Relaxed crystal structures

VOCl2 (C2/c), relaxed in r2SCAN+rVV10:
{"group": "C2/c", "cell": {"a": 12.249, "b": 3.736, "c": 6.75, "beta": 105.99}, "sites": [["V", "4e", 0, 0.0781, 0.25], ["O", "4e", 0, 0.5105, 0.25], ["Cl", "8f", 0.14, -0.0001, 0.07]]}

TiV2Cl6 (C2/m), relaxed in r2SCAN+rVV10:
{"group": "C2/m", "cell": {"a": 13.375, "b": 3.463, "c": 18.282, "beta": 117.35}, "sites": [["Ti", "4i", 0.2566, 0, 0.0676], ["V", "4i", 0.2531, 0, 0.4165], ["V", "4i", 0.2433, 0, 0.7518], ["Cl", "4i", 0.3725, 0, 0.2276], ["Cl", "4i", 0.1065, 0, 0.9259], ["Cl", "4i", 0.3675, 0, 0.568], ["Cl", "4i", 0.1374, 0, 0.2652], ["Cl", "4i", 0.1271, 0, 0.6002], ["Cl", "4i", 0.3588, 0, 0.903]]}

VCl2 (P-31c), relaxed in r2SCAN+rVV10:
{"group": "P-31c", "cell": {"a": 6.077, "c": 11.634}, "sites": [["V", "2c", "1/3", "2/3", 0.25], ["V", "4f", "1/3", "2/3", 0.9912], ["Cl", "12i", 0.3249, 0.3394, 0.1215]]}

TiV2Cl6 (C2/c), relaxed in r2SCAN+rVV10:
{"group": "C2/c", "cell": {"a": 6.105, "b": 10.574, "c": 11.786, "beta": 90}, "sites": [["Ti", "4e", 0, 0.6696, 0.25], ["V", "8f", 0.0015, 0.6662, 0.9947], ["Cl", "8f", 0.336, 0.0048, 0.1215], ["Cl", "8f", 0.8265, 0.1647, 0.1199], ["Cl", "8f", 0.842, 0.832, 0.1184]]}

GaV2Cl7 (R-3), relaxed in r2SCAN+rVV10:
{"group": "R-3", "cell": {"a": 6.121, "c": 43.743}, "sites": [["V", "6c", 0, 0, 0.3358], ["V", "6c", 0, 0, 0.2665], ["Ga", "6c", 0, 0, 0.1173], ["Cl", "6c", 0, 0, 0.1656], ["Cl", "18f", 0.6722, 0.6563, 0.0322], ["Cl", "18f", 0.3361, 0.341, 0.0988]]}
